Relaxed surfaces of BeZn2In4Te9 (C2)

Miller indices refer to the conventional cell with roughly a = 13.6 Å, b = 6.1 Å, c = 12.9 Å, beta = 108.0°. A slab's termination, or an adsorbate's site, needn't be the most stable one. Unless it was free, the lattice is the bulk crystal's, which may come from another functional.

A (20-1) slab (4 Be, 16 In, 36 Te and 8 Zn atoms), relaxed in r2SCAN+rVV10 with the first 26 atoms held:
64
Lattice="12.2809 0 0 3.0702 12.7025 0 0 0 27.5473" pbc="T T F"
Te 1.42 2.499 11.438
Te 7.561 2.499 11.438
In 6.239 7.453 11.652
In 12.379 7.453 11.652
Te 7.645 12.345 12.221
Te 13.786 12.345 12.221
Zn 2.993 4.376 12.416
Zn 9.134 4.376 12.416
Te 4.619 9.363 12.934
Te 10.76 9.363 12.934
Te 1.721 6.335 13.587
Te 7.862 6.335 13.587
Be 6.13 11.139 13.774
Be 12.271 11.139 13.774
Te 4.792 3.239 13.961
Te 10.932 3.239 13.961
Te 1.549 0.212 14.614
Te 7.69 0.212 14.614
Zn 6.064 5.199 15.131
Zn 12.204 5.199 15.131
Te 7.645 9.933 15.327
Te 13.786 9.933 15.327
In 3.169 2.122 15.896
In 9.309 2.122 15.896
Te 4.491 7.076 16.11
Te 10.631 7.076 16.11
Te 7.778 4.793 7.215
Te 1.462 4.988 7.19
Te 4.551 1.748 7.896
Te 10.674 1.82 8.037
Be 12.267 0.287 8.441
Te 10.732 11.441 8.672
Te 4.652 11.448 8.803
Zn 2.662 6.335 8.944
Zn 8.699 6.376 8.911
In 6.288 3.503 9.104
In 12.491 3.736 9.227
Te 13.732 8.584 9.439
Te 7.572 8.637 9.481
In 9.069 0.559 10.128
In 3.239 0.832 10.077
Te 4.556 5.471 10.485
Te 10.626 5.538 10.498
In 9.294 10.498 10.808
In 3.011 10.386 10.913
In 3.006 11.898 16.638
In 9.301 11.769 16.736
Te 1.441 4.06 17.04
Te 7.6 4.081 17.074
In 12.147 9.005 17.424
In 6.302 8.752 17.467
Te 4.521 0.928 18.051
Te 10.642 0.996 18.119
In 3.313 5.845 18.335
In 9.331 6.065 18.432
Zn 5.696 3.179 18.609
Zn 11.808 3.257 18.625
Te 4.649 10.841 18.746
Te 10.739 10.828 18.875
Be 3.058 9.295 19.111
Te 13.757 7.75 19.516
Te 7.609 7.831 19.647
Te 10.838 4.801 20.328
Te 4.538 4.561 20.366

A (20-1) slab (2 Be, 8 In, 18 Te and 4 Zn atoms), relaxed in r2SCAN+rVV10 with the first 12 atoms held:
32
Lattice="6.1404 0 0 3.0702 12.7025 0 0 0 27.3603" pbc="T T F"
Te 1.42 2.499 11.438
In 6.239 7.453 11.652
Te 7.645 12.345 12.221
Zn 2.993 4.376 12.416
Te 4.619 9.363 12.934
Te 1.721 6.335 13.587
Be 6.13 11.139 13.774
Te 4.792 3.239 13.961
Te 1.549 0.212 14.614
Zn 6.064 5.199 15.131
Te 7.645 9.933 15.327
In 3.169 2.122 15.896
Te 1.604 4.829 7.149
Te 4.541 1.857 7.93
Be 6.074 0.271 8.356
Te 4.581 11.417 8.699
Zn 2.612 6.393 8.847
In 6.361 3.75 9.228
Te 7.546 8.623 9.388
In 3.079 0.693 10.14
Te 4.478 5.543 10.447
In 3.006 10.361 10.936
Te 4.498 7.062 16.094
In 3.13 11.758 16.762
Te 1.48 4.095 17.013
In 6.135 8.891 17.534
Te 4.522 0.959 18.039
In 3.215 6.068 18.425
Zn 5.679 3.227 18.541
Te 4.592 10.777 18.824
Te 7.653 7.867 19.569
Te 4.657 4.7 20.279

A (100) slab (2 Be, 8 In, 18 Te and 4 Zn atoms), relaxed in r2SCAN+rVV10:
32
Lattice="6.1404 0 0 0 12.949 0 0 0 25.6109" pbc="T T F"
Te 1.592 4.348 6.927
Te 1.556 8.654 7.171
Te 1.308 0.239 7.5
Zn 2.689 6.406 7.832
In 2.717 11.021 8.128
Te 4.608 1.931 9.268
In 0.314 4.043 9.298
Be 0.067 0.077 9.557
Te 4.577 6.334 9.612
In 0.092 8.609 9.607
Te 4.766 10.971 9.95
Te 1.552 12.765 11.536
In 3.181 2.107 11.676
Te 1.452 4.315 11.845
Te 1.768 8.705 11.815
Zn 3.047 6.416 11.862
Zn 6.117 8.555 13.749
Te 4.838 6.267 13.796
Te 4.522 10.656 13.766
In 0.111 12.865 13.935
Te 4.622 2.206 14.075
Te 1.695 4 15.661
In 3.163 6.363 16.004
Te 1.506 8.638 15.998
Be 3.138 1.945 16.053
Te 1.538 0.091 16.343
In 3.384 10.928 16.312
In 5.787 3.95 17.483
Zn 5.76 8.566 17.779
Te 4.379 1.783 18.111
Te 4.626 6.317 18.44
Te 4.663 10.624 18.684

A (42-3) slab (5 Be, 20 In, 45 Te and 10 Zn atoms), relaxed in r2SCAN+rVV10 with the first 16 atoms held:
80
Lattice="13.0683 0 0 -0.1549 18.3033 0 0 0 23.4458" pbc="T T F"
Te 0.727 6.782 11.478
Te 3.407 14.847 11.477
Te 10.83 16.962 11.521
Te 6.457 4.466 11.591
Zn 5.6 16.306 11.584
Zn 7.277 1.894 11.719
In 1.384 4.062 11.726
In 8.71 6.22 11.715
Te 8.005 8.89 11.703
In 11.531 14.245 11.689
Be 12.911 18.296 11.698
In 4.249 12.216 11.834
Te 9.375 12.454 11.773
Te 12.25 2.329 11.89
Te 2.012 10.512 11.91
Te 5.073 0.512 11.969
Te 3.52 14.682 6.783
Te 10.702 16.286 6.919
Te 12.269 2.498 7.138
Te 7.683 8.558 7.131
Te 6.51 4.766 7.241
Te 2.031 10.722 7.19
Te 4.817 0.334 7.264
Te 9.419 12.801 7.254
Te 0.336 6.449 7.447
Zn 3.91 12.469 7.813
In 6.768 2.211 7.928
Be 11.202 14.268 7.928
Zn 5.197 16.107 7.944
In 12.307 18.211 7.909
In 2.384 8.071 8.018
In 9.683 10.11 7.962
Te 2.725 3.651 9.294
Zn 4.99 5.023 9.305
Te 10.135 5.768 9.329
Te 0.01 13.909 9.345
Zn 6.61 8.843 9.441
In 10.93 3.08 9.479
Be 12.274 6.981 9.496
Te 5.675 11.51 9.475
Te 7.221 16.018 9.518
Te 8.743 1.242 9.604
In 0.571 11.173 9.576
In 7.849 13.335 9.598
In 3.517 1.014 9.691
Te 4.369 7.54 9.808
Te 1.188 17.517 9.792
Te 11.513 9.374 9.862
Te 4.346 7.766 13.523
Te 11.667 9.882 13.639
Te 1.371 18.021 13.623
Te 7.112 15.708 13.748
Te 8.839 1.777 13.828
In 12.264 7.163 13.8
Zn 6.511 9.293 13.844
Te 10.194 5.284 13.934
Be 0.698 11.302 13.894
In 1.996 15.245 13.906
In 9.409 17.374 13.941
In 5.019 5.103 13.975
Zn 7.927 13.096 13.956
Te 2.832 3.352 14.057
Te 12.824 13.579 14.083
Te 5.683 11.752 14.165
Zn 8.353 6.281 15.414
In 2.478 8.511 15.388
In 12.689 0.461 15.514
Zn 6.988 2.111 15.542
Be 1.162 4.251 15.494
In 9.741 10.493 15.514
In 5.226 16.674 15.631
Te 1.893 11.039 15.972
Te 7.771 8.655 16.147
Te 0.676 6.518 16.165
Te 9.278 13.032 16.172
Te 3.402 14.773 16.224
Te 6.535 4.634 16.262
Te 10.758 16.847 16.275
Te 12.586 2.974 16.503
Te 5.331 0.747 16.837

A (001) slab (1 Be, 4 In, 9 Te and 2 Zn atoms), relaxed in r2SCAN+rVV10 with the first 5 atoms held:
16
Lattice="6.1404 0 0 -3.0702 6.7863 0 0 0 25.2066" pbc="T T F"
Te 1.549 6.378 11.013
Te 4.491 3.209 12.507
In 3.169 5.571 13.167
Te 1.721 0.925 13.808
Zn -0.077 2.69 14.558
Te 4.77 0.413 7.028
In 3.44 2.394 8.242
Te -1.594 4.95 8.204
Be 2.968 6.714 9.005
Te 1.383 1.751 9.953
In -0.01 4.151 10.408
Te 1.332 4.912 15.255
Zn 2.842 0.326 16.1
Te 4.787 2 16.778
In 3.555 4.434 16.92
Te -1.443 6.426 18.267

A (11-1) slab (2 Be, 8 In, 18 Te and 4 Zn atoms), relaxed in r2SCAN+rVV10 with the first 13 atoms held:
32
Lattice="7.4485 0 0 1.4014 12.9929 0 0 0 24.3157" pbc="T T F"
Te 6.6 12.412 10.095
In 3.739 1.792 10.442
Te 3.859 6.882 10.43
Te 1.01 1.426 10.995
In 2.468 9.298 11.058
Te 7.298 8.871 11.823
Te 5.172 3.073 12.492
In 3.769 5.474 12.915
Te 4.075 10.597 12.927
Te 1.073 4.918 13.339
In 2.578 12.927 13.367
Zn 7.4 7.245 13.866
Te 7.318 12.514 13.997
Te 0.205 1.133 7.057
Te 6.256 8.667 7.299
Te 3.633 3.141 7.902
In 6.43 3.283 8.063
In 5.113 10.799 8.444
Te 2.345 10.731 8.597
Zn 2.532 5.141 9.07
Be 1.468 12.981 9.18
Te 7.509 5.228 9.633
Zn 6.457 7.679 9.652
Be 4.889 1.738 14.63
Te 5.025 6.839 14.932
Zn 3.733 9.163 15.164
In 0.771 3.124 15.406
Te 2.641 1.083 15.508
Te 1.317 8.372 15.88
In 7.054 10.501 15.92
Te 5.798 2.921 16.512
Te 4.718 10.468 17.197

A (111) slab (3 Be, 12 In, 27 Te and 6 Zn atoms), relaxed in r2SCAN+rVV10 with the first 18 atoms held:
48
Lattice="7.4485 0 0 -0.9849 14.2973 0 0 0 28.3109" pbc="T T F"
Te 0.281 1.788 11.467
Te 4.22 12.765 12.007
Te 1.473 9.332 12.41
Zn 4.045 10.163 12.4
Te 6.135 5.855 12.89
In 1.383 6.542 13.022
In 6.27 3.113 13.466
Te 3.541 2.457 13.563
In 2.722 13.992 14.036
Te 0.014 13.248 14.148
In 0.082 10.477 14.629
Te 4.911 9.623 14.822
Zn 5.013 7.016 14.975
Te 2.664 5.91 15.386
Te 0.255 2.442 15.788
Be 0.004 0.005 16.158
Te 4.213 13.274 16.304
Te 1.688 9.953 16.843
Te -0.031 1.143 6.894
Te 3.858 12.22 7.457
Te 1.169 8.603 8.041
Zn 6.2 13.288 8.126
Te 6.05 5.091 8.243
In 3.577 9.81 8.72
In 6.351 2.418 9.078
In 0.889 6.03 9.179
Te 3.545 1.841 9.271
In 2.621 13.404 9.787
Te 0.038 12.399 10.142
Zn 0.054 9.813 10.164
Te 5.179 8.618 10.547
Te 2.833 5.251 10.934
Be 2.546 2.764 11.326
Te 6.406 6.409 17.2
Zn 1.46 7.385 17.253
Te 3.689 2.949 17.571
In 6.353 3.555 18.026
In 3.758 0.24 18.413
Te 0.017 13.992 18.394
In 4.714 7.879 18.88
In 0.325 11.268 19.002
Te 5.023 10.562 19.099
Zn 2.239 4.177 19.297
Te 2.365 6.749 19.692
Te 0.113 3.378 20.422
Be 3.422 11.759 20.572
Te 4.092 13.983 20.716
Te 1.583 10.543 21.28

A (112) slab (6 Be, 24 In, 54 Te and 12 Zn atoms), relaxed in r2SCAN+rVV10 with the first 38 atoms held:
96
Lattice="14.897 0 0 1.5461 17.7794 0 0 0 26.0083" pbc="T T F"
Te 6.072 7.094 10.974
Te 13.52 7.094 10.974
In 1.352 7.752 11.059
In 8.801 7.752 11.059
Te 1.218 10.547 11.251
Te 8.666 10.547 11.251
In 3.914 11.172 11.565
In 11.363 11.172 11.565
Te 4.004 14.023 11.736
Te 11.453 14.023 11.736
Zn 6.576 14.826 11.952
Zn 14.024 14.826 11.952
Te 6.751 17.436 12.281
Te 14.199 17.436 12.281
Te 0.281 2.999 12.665
Te 7.729 2.999 12.665
Be 2.535 4.028 12.805
Be 9.984 4.028 12.805
Te 2.786 6.474 13.112
Te 10.235 6.474 13.112
Zn 7.544 11.097 13.573
Zn 14.993 11.097 13.573
Te 5.195 9.921 13.668
Te 12.644 9.921 13.668
Te 7.442 13.647 14.135
Te 14.891 13.647 14.135
In 2.613 14.522 14.182
In 10.062 14.522 14.182
Te 2.545 17.319 14.473
Te 9.993 17.319 14.473
In 3.707 0.286 14.567
In 11.156 0.286 14.567
Te 3.541 3.073 14.863
Te 10.989 3.073 14.863
In 6.27 3.731 14.949
In 13.718 3.731 14.949
Te 6.135 6.525 15.141
Te 13.584 6.525 15.141
Te 3.71 14.334 7.32
Te 11.188 14.332 7.356
Te 4.861 0.379 7.791
Te 12.319 0.395 7.815
In 2.283 10.504 7.988
Te 7.517 3.669 8.223
Te 14.987 3.669 8.239
In 5.978 15.44 8.234
In 13.441 15.463 8.249
Te 2.698 7.343 8.667
Te 10.163 7.274 8.708
Zn 7.156 1.232 8.768
Zn 14.622 1.236 8.785
Te 5.184 10.598 9.164
Te 12.651 10.563 9.192
Be 4.697 8.31 9.46
Be 12.129 8.294 9.465
Zn 2.636 15.117 9.517
Zn 10.068 15.119 9.53
Te 7.713 13.936 9.743
Te 15.174 13.938 9.743
In 3.596 0.87 10.299
In 11.023 0.874 10.31
Te 2.586 17.565 10.431
Te 10.013 17.572 10.434
Te 3.497 3.648 10.558
Te 10.949 3.651 10.563
In 6.271 4.303 10.582
In 13.716 4.309 10.579
In 1.427 6.937 15.525
In 8.882 6.923 15.535
Te 1.538 9.901 15.502
Te 8.989 9.916 15.526
Zn 4.043 10.807 15.831
Zn 11.498 10.877 15.833
Te 4.232 13.4 16.204
Te 11.54 13.495 16.346
Be 7.441 0.08 16.609
Te 6.73 16.802 16.596
Be 1.843 17.611 16.75
Te 14.21 17.611 16.989
Te 7.593 2.492 17.072
Zn 4.672 7.202 17.139
Zn 12.138 7.296 17.137
Te 14.282 2.095 17.262
In 7.352 10.754 17.565
In 14.868 10.827 17.572
Te 2.494 6.149 17.888
Te 9.991 6.218 17.907
In 9.437 14.432 17.956
Te 4.909 9.627 18.09
Te 12.414 9.715 18.084
In 2.427 14.342 18.087
Te 9.961 17.001 18.698
Te 2.898 16.887 18.753
In 5.731 0.887 18.853
Te 7.576 12.898 19.196
Te 15.268 12.943 19.194

A (112) slab (6 Be, 24 In, 54 Te and 12 Zn atoms), relaxed in r2SCAN+rVV10 with the first 38 atoms held:
96
Lattice="14.897 0 0 1.5461 17.7794 0 0 0 26.0083" pbc="T T F"
Te 6.072 7.094 10.974
Te 13.52 7.094 10.974
In 1.352 7.752 11.059
In 8.801 7.752 11.059
Te 1.218 10.547 11.251
Te 8.666 10.547 11.251
In 3.914 11.172 11.565
In 11.363 11.172 11.565
Te 4.004 14.023 11.736
Te 11.453 14.023 11.736
Zn 6.576 14.826 11.952
Zn 14.024 14.826 11.952
Te 6.751 17.436 12.281
Te 14.199 17.436 12.281
Te 0.281 2.999 12.665
Te 7.729 2.999 12.665
Be 2.535 4.028 12.805
Be 9.984 4.028 12.805
Te 2.786 6.474 13.112
Te 10.235 6.474 13.112
Zn 7.544 11.097 13.573
Zn 14.993 11.097 13.573
Te 5.195 9.921 13.668
Te 12.644 9.921 13.668
Te 7.442 13.647 14.135
Te 14.891 13.647 14.135
In 2.613 14.522 14.182
In 10.062 14.522 14.182
Te 2.545 17.319 14.473
Te 9.993 17.319 14.473
In 3.707 0.286 14.567
In 11.156 0.286 14.567
Te 3.541 3.073 14.863
Te 10.989 3.073 14.863
In 6.27 3.731 14.949
In 13.718 3.731 14.949
Te 6.135 6.525 15.141
Te 13.584 6.525 15.141
Te 3.707 14.327 7.326
Te 11.204 14.275 7.378
Te 4.853 0.376 7.782
Te 12.314 0.375 7.811
In 2.287 10.467 8.015
Te 7.517 3.659 8.222
Te 14.968 3.664 8.229
In 5.973 15.441 8.236
In 13.446 15.446 8.256
Te 10.189 7.184 8.745
Te 2.695 7.331 8.661
Zn 7.146 1.224 8.76
Zn 14.615 1.23 8.779
Te 5.182 10.589 9.161
Te 12.674 10.56 9.206
Be 4.695 8.297 9.455
Be 12.116 8.3 9.466
Zn 2.637 15.119 9.522
Zn 10.068 15.105 9.531
Te 7.708 13.932 9.741
Te 15.182 13.929 9.752
In 3.6 0.867 10.297
In 11.021 0.869 10.307
Te 2.586 17.568 10.429
Te 10.012 17.563 10.417
Te 3.503 3.643 10.564
Te 10.944 3.648 10.559
In 6.275 4.298 10.582
In 13.713 4.308 10.578
In 1.425 6.94 15.525
In 8.882 6.92 15.537
Te 1.538 9.903 15.501
Te 8.989 9.912 15.523
Zn 4.042 10.811 15.83
Zn 11.495 10.877 15.832
Te 4.235 13.403 16.203
Te 11.541 13.492 16.342
Be 7.443 0.09 16.61
Te 6.732 16.815 16.597
Be 1.84 17.61 16.749
Te 14.207 17.618 16.991
Te 7.587 2.499 17.075
Zn 4.672 7.207 17.136
Zn 12.139 7.296 17.138
Te 14.287 2.097 17.26
In 7.356 10.756 17.564
In 14.869 10.82 17.578
Te 2.496 6.148 17.884
Te 9.995 6.212 17.906
In 9.44 14.437 17.956
Te 4.911 9.63 18.084
Te 12.411 9.716 18.083
In 2.421 14.335 18.082
Te 9.959 17.003 18.698
Te 2.879 16.88 18.757
In 5.717 0.894 18.877
Te 7.596 12.887 19.204
Te 15.287 12.92 19.214
